Relaxed structures from a DFT study of Cl on O's site in amorphous In-Ga-Zn oxide (In:Ga:Zn = 2:1:1)

They can include metastable forms and reference structures, such as a clean host or a free molecule. Learned potentials proposed many of the starting structures, and made any amorphous part.

A periodic cell (ClGa18In36O98Zn18, charge +1), relaxed in r2SCAN:
171
Lattice="12.996 0 0 0 12.996 0 0 0 12.996" pbc="T T T"
O 3.288 1.12 0.251
O 10.443 2.22 0.324
Zn 3.967 12.063 0.338
O 11.003 12.49 0.308
In 10.486 6.466 0.362
In 7.347 8.621 0.408
O 8.386 12.591 0.432
O 5.564 0.015 0.979
In 12.092 3.527 1.059
Zn 8.871 3.682 1.115
Ga 9.741 0.677 1.24
Zn 6.103 3.766 1.189
In 4.915 6.626 1.165
O 9.001 7.66 1.159
O 1.042 10.486 1.226
Ga 2.536 9.179 1.388
O 8.132 1.946 1.518
Zn 2.453 4.3 1.474
O 0.632 5.07 1.482
O 10.452 4.727 1.727
O 1.207 7.849 1.827
O 7.037 10.178 1.818
Zn 7.045 12.073 1.845
O 3.66 10.795 1.905
O 1.087 0.429 1.983
O 11.563 7.359 2.04
In 4.237 1.249 2.17
O 3.823 8.196 2.334
O 3.934 5.312 2.413
O 6.484 7.492 2.36
O 7.472 4.489 2.472
O 10.795 10.141 2.522
In 12.757 9.414 2.569
O 2.777 2.849 2.726
In 5.328 9.559 2.75
O 5.519 2.715 2.829
In 2.038 11.811 2.84
O 12.173 2.46 2.904
In 9.83 8.303 2.902
O 10.021 0.343 3.046
In 0.13 6.375 3.167
Ga 7.238 6.12 3.298
O 6.861 0.038 3.542
In 7.443 2.131 3.495
Ga 10.132 4.874 3.536
In 1.111 1.894 3.555
Zn 4.228 3.856 3.73
Zn 3.441 6.785 3.688
O 3.286 0.306 3.839
Zn 10.221 11.472 3.774
Ga 10.806 1.776 3.895
O 9.023 6.316 3.887
O 0.857 10.659 3.976
O 9.536 3.191 4.122
O 11.722 5.262 4.331
O 1.799 6.091 4.415
O 12.886 8.151 4.447
O 5.885 10.149 4.682
O 6.35 6.403 4.918
O 9.686 8.797 4.87
Ga 6.83 11.803 4.906
O 0.87 3.163 5.225
O 3.625 7.995 5.183
O 8.643 11.534 5.238
O 0.965 0.563 5.371
O 11.376 11.272 5.398
O 7.272 2.574 5.539
O 4.189 4.482 5.48
Ga 2.85 0.41 5.679
O 10.863 1.369 5.686
Zn 8.906 6.974 5.781
In 5.577 8.272 5.781
In 11.571 9.05 5.811
In 0.428 11.556 5.837
In 2.114 4.621 5.922
In 1.62 7.863 5.877
Ga 11.825 5.49 6.163
O 2.724 11.63 6.199
Zn 8.879 9.954 6.331
O 5.809 12.522 6.282
Zn 10.168 12.62 6.292
Zn 12.719 2.084 6.351
In 9.267 3.106 6.376
In 6.086 4.943 6.41
O 10.754 6.945 6.527
O 7.625 8.421 6.532
In 5.857 1.624 6.735
O 0.471 6.069 6.707
O 3.724 1.542 6.844
O 8.267 5.024 6.795
O 0.562 9.531 6.773
O 11.218 3.952 6.927
In 4.439 11.255 7.26
O 4.877 9.23 7.566
O 10.465 9.555 7.582
O 5.534 3.542 7.867
O 5.935 6.641 7.87
O 2.339 7.482 7.913
O 2.291 4.44 7.968
O 12.728 11.953 8.026
O 9.438 12.223 7.995
Ga 7.263 7.883 8.246
O 12.671 1.944 8.253
O 9.641 2.409 8.305
Zn 10.602 7.726 8.277
O 7.03 1.343 8.43
In 3.535 2.981 8.632
In 1.182 10.449 8.589
Zn 8.53 5.248 8.706
Ga 3.698 8.373 8.725
Ga 11.341 3.194 8.752
In 1.062 6.013 8.75
O 2.351 12.277 8.905
O 8.861 7.185 8.984
In 10.963 11.162 8.985
O 5.151 11.585 9.194
In 0.833 0.603 9.283
In 8.853 0.749 9.344
O 12.147 7.242 9.449
O 7.545 9.223 9.422
Zn 5.761 0.338 9.508
O 12.592 4.548 9.505
Zn 5.35 5.744 9.479
Zn 6.605 2.976 9.62
O 2.816 9.706 9.653
O 10.014 4.72 9.813
O 4.844 1.898 9.989
O 7.069 4.865 10.062
O 2.065 2.268 10.194
O 4.362 7.41 10.185
O 12.886 10.136 10.233
O 4.172 4.462 10.283
In 6.883 10.829 10.339
Zn 3.407 11.51 10.319
Ga 11.401 5.774 10.496
O 10.321 9.683 10.484
O 11.153 2.605 10.636
O 10.242 12.59 10.567
Ga 8.853 8.348 10.667
O 7.267 12.783 10.749
Ga 11.844 8.595 10.792
O 8.204 2.225 10.944
O 1.448 5.798 10.895
Ga 9.56 3.441 11.149
In 0.706 3.653 11.089
O 0.19 0.006 11.21
O 10.42 7.268 11.379
Ga 3.163 5.349 11.46
O 7.642 7.327 11.646
In 3.92 2.454 11.749
In 11.445 0.942 11.813
Ga 7.355 5.543 11.795
Ga 3.979 8.169 11.806
O 8.199 9.925 11.917
Cl 5.096 10.648 11.928
In 0.983 10.336 12.057
O 2.452 11.877 12.054
In 9.673 11.327 12.198
O 12.044 5.321 12.262
O 12.842 8.452 12.319
O 8.934 4.697 12.423
O 2.608 3.906 12.538
O 2.612 9.099 12.526
In 7.086 1.038 12.565
O 0.177 2.391 12.678
O 5.773 2.59 12.689
O 3.185 6.613 12.761
In 1.319 0.578 12.91
O 5.971 5.282 12.955
In 0.862 6.737 12.967
O 5.357 8.248 12.977

A periodic cell (ClGa18In36O98Zn18, charge +1), relaxed in HSE06:
171
Lattice="12.996 0 0 0 12.996 0 0 0 12.996" pbc="T T T"
O 3.271 1.113 0.238
Zn 3.945 12.05 0.329
O 10.971 12.486 0.283
O 10.463 2.207 0.357
In 10.503 6.489 0.372
In 7.358 8.611 0.404
O 8.372 12.614 0.424
O 5.537 0.017 0.964
In 12.094 3.53 1.069
Zn 8.883 3.687 1.129
Ga 9.738 0.676 1.245
Zn 6.111 3.757 1.194
In 4.923 6.62 1.165
O 9.029 7.693 1.16
O 1.046 10.463 1.239
Ga 2.542 9.166 1.399
O 8.135 1.951 1.528
Zn 2.454 4.299 1.479
O 0.634 5.076 1.488
O 10.461 4.739 1.726
O 1.212 7.842 1.837
O 7.01 10.171 1.78
Zn 7.019 12.066 1.815
O 3.653 10.785 1.908
O 1.1 0.424 1.977
O 11.575 7.354 2.055
In 4.225 1.249 2.154
O 6.491 7.477 2.35
O 3.837 8.19 2.336
O 3.939 5.315 2.411
O 7.465 4.492 2.476
O 10.835 10.129 2.549
In 12.783 9.412 2.598
O 2.775 2.839 2.724
In 5.331 9.552 2.73
O 5.518 2.687 2.835
In 2.043 11.81 2.832
O 12.194 2.465 2.907
In 9.86 8.305 2.903
O 10.041 0.352 3.043
In 0.136 6.381 3.179
Ga 7.239 6.118 3.305
O 6.867 0.005 3.526
In 7.434 2.084 3.489
Ga 10.141 4.884 3.537
In 1.119 1.884 3.554
Zn 4.236 3.853 3.722
Zn 3.439 6.783 3.698
O 3.29 0.298 3.822
Zn 10.256 11.482 3.774
Ga 10.813 1.792 3.89
O 9.023 6.318 3.883
O 0.88 10.669 3.979
O 9.557 3.207 4.126
O 11.726 5.281 4.336
O 1.793 6.092 4.429
O 12.902 8.158 4.468
O 5.899 10.131 4.651
O 6.344 6.416 4.922
O 9.712 8.789 4.864
Ga 6.842 11.788 4.897
O 0.897 3.138 5.229
O 3.619 7.99 5.199
O 8.654 11.528 5.227
O 0.987 0.545 5.366
O 11.404 11.271 5.403
O 7.33 2.465 5.527
O 4.185 4.503 5.469
Ga 2.871 0.405 5.669
O 10.884 1.371 5.673
Zn 8.916 6.993 5.769
In 5.572 8.288 5.766
In 11.583 9.061 5.815
In 0.453 11.548 5.838
In 2.112 4.614 5.915
In 1.624 7.853 5.9
Ga 11.821 5.496 6.17
O 2.749 11.64 6.218
Zn 12.725 2.067 6.348
Zn 8.891 9.949 6.312
O 5.829 12.499 6.279
Zn 10.182 12.626 6.286
In 9.26 3.112 6.37
In 6.054 4.988 6.435
O 10.754 6.95 6.534
O 7.618 8.43 6.523
In 5.88 1.609 6.728
O 0.469 6.058 6.718
O 3.757 1.535 6.825
O 8.232 4.998 6.794
O 0.578 9.54 6.784
O 11.198 3.968 6.933
In 4.458 11.251 7.26
O 4.869 9.23 7.554
O 10.472 9.561 7.569
O 5.537 3.532 7.839
O 5.944 6.652 7.885
O 2.342 7.45 7.922
O 2.286 4.419 7.953
O 12.694 11.942 8.043
O 9.437 12.243 7.988
Ga 7.262 7.909 8.238
O 12.665 1.95 8.255
O 9.634 2.413 8.295
Zn 10.607 7.736 8.281
O 7.017 1.338 8.437
In 3.55 2.991 8.626
In 1.145 10.469 8.611
Ga 11.331 3.196 8.749
Zn 8.524 5.272 8.7
Ga 3.683 8.38 8.715
In 1.066 5.983 8.751
O 2.296 12.291 8.924
O 8.853 7.208 8.978
In 10.93 11.166 8.975
O 5.128 11.596 9.198
In 0.812 0.625 9.296
In 8.844 0.759 9.328
O 7.526 9.235 9.43
Zn 5.758 0.343 9.521
O 12.584 4.539 9.524
Zn 5.359 5.784 9.513
O 12.143 7.238 9.462
Zn 6.586 2.988 9.607
O 2.795 9.715 9.615
O 10.011 4.74 9.81
O 4.832 1.908 9.991
O 7.069 4.873 10.07
O 2.07 2.284 10.183
O 4.362 7.443 10.18
O 4.17 4.481 10.266
O 12.901 10.133 10.279
Zn 3.37 11.506 10.312
In 6.851 10.825 10.351
Ga 11.401 5.779 10.509
O 10.325 9.68 10.459
O 11.111 2.604 10.635
O 10.22 12.6 10.558
Ga 8.852 8.356 10.663
Ga 11.844 8.595 10.8
O 7.253 12.769 10.756
O 8.186 2.219 10.932
O 1.449 5.764 10.895
Ga 9.526 3.454 11.115
In 0.719 3.646 11.082
O 0.171 0.08 11.217
O 10.417 7.281 11.388
Ga 3.161 5.332 11.464
O 7.657 7.325 11.655
In 11.414 0.957 11.813
In 3.92 2.444 11.752
Ga 7.359 5.544 11.806
Ga 3.986 8.156 11.816
O 8.2 9.931 11.909
Cl 5.065 10.623 11.916
In 0.992 10.297 12.085
O 2.412 11.869 12.059
In 9.634 11.357 12.175
O 12.038 5.354 12.277
O 12.855 8.422 12.318
O 8.921 4.675 12.419
O 2.637 3.895 12.544
O 2.627 9.09 12.54
In 7.08 1.045 12.557
O 0.181 2.428 12.681
O 5.762 2.574 12.699
O 3.184 6.605 12.752
In 1.302 0.594 12.909
O 5.975 5.279 12.96
In 0.859 6.721 12.981
O 5.37 8.23 12.973

A periodic cell (ClGa18In36O98Zn18, charge -1), relaxed in r2SCAN:
171
Lattice="12.996 0 0 0 12.996 0 0 0 12.996" pbc="T T T"
O 10.329 2.335 0.066
O 2.965 6.159 0.136
O 5.379 8.346 0.136
Zn 4.223 12.116 0.069
O 3.122 0.921 0.375
O 5.329 2.582 0.424
In 10.439 6.425 0.392
O 10.944 12.635 0.353
O 8.283 12.69 0.386
In 7.424 8.55 0.475
In 12.058 3.555 0.921
O 1.114 10.454 1.048
In 4.785 6.693 1.144
Ga 9.655 0.83 1.164
Zn 8.644 3.879 1.279
O 5.547 12.912 1.263
Zn 2.534 4.392 1.351
O 8.88 7.363 1.351
Ga 2.598 9.098 1.387
Zn 5.763 4.059 1.523
O 0.62 5.025 1.492
O 8.122 2.029 1.57
O 10.403 4.697 1.748
O 1.168 7.875 1.79
O 3.723 10.678 1.812
O 7.166 10.112 1.886
Zn 7.107 11.99 1.904
O 0.881 0.306 1.955
O 11.553 7.361 2.009
In 4.278 1.374 2.109
O 6.422 7.505 2.374
O 4.234 5.183 2.478
O 3.787 8.107 2.472
In 12.791 9.46 2.461
O 10.802 10.154 2.456
O 2.733 2.942 2.641
O 7.318 4.551 2.576
In 5.361 9.501 2.723
In 2.142 11.804 2.66
O 12.152 2.489 2.769
In 9.843 8.315 2.877
O 9.995 0.422 2.968
In 0.163 6.41 3.138
O 5.458 2.576 3.315
In 1.095 1.866 3.411
Ga 7.235 6.216 3.351
In 7.437 2.04 3.572
Ga 10.181 4.931 3.553
O 7.017 12.966 3.573
O 3.145 0.428 3.697
Zn 10.256 11.547 3.68
Ga 10.818 1.832 3.823
O 0.946 10.656 3.82
Zn 4.081 3.749 3.903
Zn 3.694 6.597 3.913
O 9.01 6.295 3.976
O 9.555 3.249 4.093
O 11.749 5.341 4.367
O 1.83 6.141 4.371
O 12.896 8.19 4.405
O 5.938 10.143 4.655
O 9.671 8.79 4.829
Ga 6.879 11.779 4.942
O 6.327 6.536 4.957
O 0.856 3.147 5.11
O 8.717 11.565 5.229
O 0.929 0.593 5.339
O 3.658 7.959 5.294
O 11.463 11.31 5.264
Ga 2.83 0.505 5.548
O 4.069 4.785 5.469
O 10.92 1.421 5.601
O 7.423 2.401 5.61
In 11.577 9.077 5.739
In 0.527 11.536 5.69
In 1.969 4.662 5.883
Zn 8.887 6.982 5.856
In 1.646 7.875 5.858
In 5.567 8.411 5.903
O 2.753 11.688 5.939
Ga 11.791 5.59 6.209
Zn 8.892 9.968 6.248
Zn 10.299 12.65 6.221
Zn 12.75 2.067 6.294
In 9.273 3.208 6.29
O 5.867 12.506 6.311
In 6.036 5.101 6.44
O 10.749 7.048 6.589
O 7.635 8.512 6.622
O 3.758 1.559 6.741
O 0.465 6.138 6.717
O 0.615 9.563 6.699
In 5.925 1.588 6.792
O 8.242 5.112 6.812
O 11.19 4.049 6.965
In 4.275 11.466 7.276
O 10.478 9.66 7.435
O 4.712 9.422 7.584
O 5.553 3.559 7.716
O 5.897 6.794 7.848
O 2.055 4.345 7.915
O 2.279 7.549 8.02
O 12.744 11.909 8.014
O 9.628 12.404 7.959
O 12.557 1.878 8.185
O 9.477 2.552 8.21
Ga 7.303 7.931 8.339
Zn 10.549 7.893 8.347
O 6.986 1.321 8.611
In 3.534 3.145 8.584
In 1.161 10.382 8.562
Ga 11.243 3.132 8.745
O 2.389 12.187 8.68
Zn 8.604 5.186 8.761
In 1.029 5.998 8.81
Ga 3.664 8.462 8.775
O 8.853 7.133 9.014
In 10.968 11.133 8.969
In 0.833 0.536 9.13
O 5.1 11.803 9.128
In 8.968 0.848 9.341
Zn 5.388 5.975 9.535
O 12.137 7.054 9.457
Zn 6.618 3.071 9.556
O 12.516 4.354 9.625
O 7.414 9.183 9.634
In 7.257 11.245 9.631
Zn 5.638 0.531 9.778
O 2.758 9.734 9.821
O 2.079 2.099 10.001
O 4.828 2.308 9.955
O 9.933 4.564 10.034
O 3.966 4.854 10.001
O 7.012 4.919 10.042
O 10.364 9.338 10.048
O 4.538 7.66 10.21
O 12.887 10.033 10.197
Zn 3.469 11.617 10.224
O 10.7 2.16 10.382
Ga 11.353 5.634 10.567
O 10.226 12.383 10.614
Ga 8.857 8.314 10.743
Ga 11.866 8.467 10.751
O 1.422 5.716 10.943
In 0.879 3.5 11.01
O 7.966 2.093 11.124
O 0.235 12.902 11.102
Ga 9.459 3.212 11.417
O 10.435 7.183 11.429
Ga 3.186 5.295 11.534
O 5.284 0.392 11.643
In 11.488 0.847 11.725
O 7.606 7.29 11.698
Ga 4.378 8.701 11.679
Cl 5.619 10.617 11.724
In 3.95 2.116 11.831
Ga 7.259 5.519 11.819
In 1.227 10.095 11.879
O 2.587 11.739 11.939
O 12.928 8.353 12.232
O 8.792 9.575 12.235
O 11.962 5.218 12.349
In 9.601 11.38 12.35
O 2.633 3.672 12.358
O 0.085 2.277 12.545
O 8.759 4.637 12.5
O 2.771 8.816 12.527
In 6.821 1.187 12.848
In 1.228 0.346 12.897
O 5.78 5.297 12.866
In 0.84 6.644 12.975

A periodic cell (ClGa18In36O98Zn18, charge -1), relaxed in HSE06:
171
Lattice="12.996 0 0 0 12.996 0 0 0 12.996" pbc="T T T"
In 0.851 6.64 0.002
Zn 4.217 12.161 0.019
O 10.324 2.33 0.075
O 2.97 6.18 0.11
O 5.399 8.32 0.106
O 3.119 0.954 0.344
O 10.896 12.626 0.324
O 5.34 2.586 0.413
In 10.463 6.442 0.403
O 8.256 12.708 0.38
In 7.434 8.549 0.471
In 12.054 3.567 0.929
In 4.799 6.687 1.131
O 1.118 10.437 1.066
Ga 9.644 0.827 1.165
Zn 8.653 3.876 1.291
Zn 2.533 4.388 1.349
O 8.927 7.42 1.342
O 5.514 12.927 1.254
Ga 2.61 9.091 1.4
Zn 5.769 4.059 1.523
O 0.623 5.038 1.496
O 8.122 2.025 1.589
O 10.407 4.706 1.754
O 1.182 7.875 1.816
O 3.716 10.652 1.849
O 0.911 0.311 1.938
O 7.125 10.112 1.852
Zn 7.068 11.989 1.878
O 11.572 7.344 2.031
In 4.259 1.38 2.097
O 6.437 7.493 2.36
O 4.218 5.178 2.452
O 3.812 8.086 2.46
In 12.823 9.455 2.488
O 10.851 10.137 2.493
O 2.727 2.929 2.638
O 7.32 4.558 2.576
In 2.151 11.803 2.643
In 5.362 9.486 2.721
O 12.166 2.489 2.769
In 9.884 8.312 2.889
O 10.02 0.424 2.958
In 0.172 6.415 3.157
O 5.456 2.566 3.294
In 1.1 1.857 3.411
Ga 7.232 6.213 3.358
In 7.414 2.002 3.569
Ga 10.187 4.936 3.56
O 7.018 12.94 3.563
O 3.146 0.419 3.688
Zn 10.294 11.551 3.686
Ga 10.822 1.84 3.821
O 0.974 10.664 3.815
Zn 4.09 3.751 3.887
Zn 3.675 6.602 3.908
O 9.008 6.293 3.976
O 9.578 3.259 4.114
O 11.752 5.355 4.373
O 1.823 6.135 4.389
O 12.919 8.197 4.438
O 5.949 10.123 4.644
O 9.706 8.775 4.83
Ga 6.893 11.762 4.934
O 6.309 6.529 4.954
O 0.892 3.118 5.119
O 8.729 11.546 5.213
O 0.948 0.567 5.336
O 3.649 7.964 5.297
O 11.495 11.301 5.282
Ga 2.846 0.495 5.541
O 4.062 4.777 5.46
O 10.944 1.403 5.585
O 7.44 2.353 5.597
In 0.562 11.515 5.674
In 11.591 9.084 5.754
In 1.971 4.653 5.883
Zn 8.903 6.98 5.856
In 1.651 7.868 5.887
In 5.563 8.405 5.889
O 2.776 11.69 5.963
Ga 11.79 5.588 6.216
Zn 8.903 9.95 6.235
Zn 10.31 12.646 6.226
Zn 12.759 2.035 6.285
In 9.256 3.217 6.293
O 5.888 12.492 6.303
In 6.015 5.116 6.452
O 10.757 7.047 6.6
O 7.63 8.502 6.609
O 3.785 1.55 6.717
O 0.464 6.122 6.726
O 0.634 9.581 6.721
In 5.933 1.581 6.788
O 8.22 5.098 6.814
O 11.163 4.061 6.969
In 4.311 11.445 7.258
O 10.479 9.654 7.436
O 4.721 9.409 7.568
O 5.545 3.556 7.7
O 2.075 4.356 7.908
O 5.907 6.791 7.854
O 9.593 12.401 7.949
O 2.289 7.515 8.011
O 12.687 11.909 8.082
O 12.559 1.888 8.18
O 9.485 2.538 8.197
Ga 7.306 7.937 8.329
Zn 10.563 7.89 8.36
O 6.976 1.328 8.606
In 3.533 3.155 8.588
In 1.12 10.418 8.593
Ga 11.24 3.131 8.74
O 2.329 12.212 8.696
Zn 8.6 5.202 8.769
In 1.027 5.987 8.809
Ga 3.65 8.468 8.757
O 8.854 7.145 9.01
In 10.914 11.137 8.964
O 5.071 11.811 9.117
In 0.801 0.553 9.152
In 8.954 0.852 9.323
Zn 5.385 5.987 9.547
O 12.145 7.051 9.475
Zn 6.598 3.077 9.554
O 12.507 4.349 9.633
O 7.418 9.183 9.624
In 7.234 11.237 9.654
Zn 5.628 0.53 9.768
O 2.745 9.74 9.774
O 4.811 2.307 9.949
O 2.059 2.125 9.99
O 9.931 4.57 10.039
O 3.973 4.851 10.011
O 7.008 4.923 10.048
O 10.384 9.339 10.053
O 4.518 7.671 10.197
Zn 3.427 11.611 10.205
O 12.917 10.017 10.259
O 10.69 2.166 10.384
Ga 11.354 5.632 10.578
O 10.2 12.406 10.595
Ga 8.862 8.321 10.742
Ga 11.882 8.462 10.77
O 1.408 5.697 10.935
In 0.872 3.501 11.011
O 7.962 2.089 11.12
O 0.214 12.957 11.122
Ga 9.45 3.211 11.412
O 10.444 7.191 11.44
Ga 3.164 5.295 11.523
O 5.29 0.411 11.638
In 11.462 0.861 11.733
O 7.636 7.283 11.708
Ga 4.371 8.687 11.678
Cl 5.566 10.618 11.707
In 3.969 2.147 11.83
Ga 7.272 5.518 11.824
In 1.222 10.089 11.923
O 2.555 11.75 11.941
O 8.765 9.602 12.213
O 12.935 8.324 12.257
In 9.54 11.414 12.304
O 2.636 3.678 12.357
O 11.952 5.223 12.364
O 8.751 4.615 12.502
O 2.778 8.835 12.536
O 0.073 2.308 12.552
In 6.817 1.198 12.841
In 1.229 0.39 12.886
O 5.8 5.299 12.876
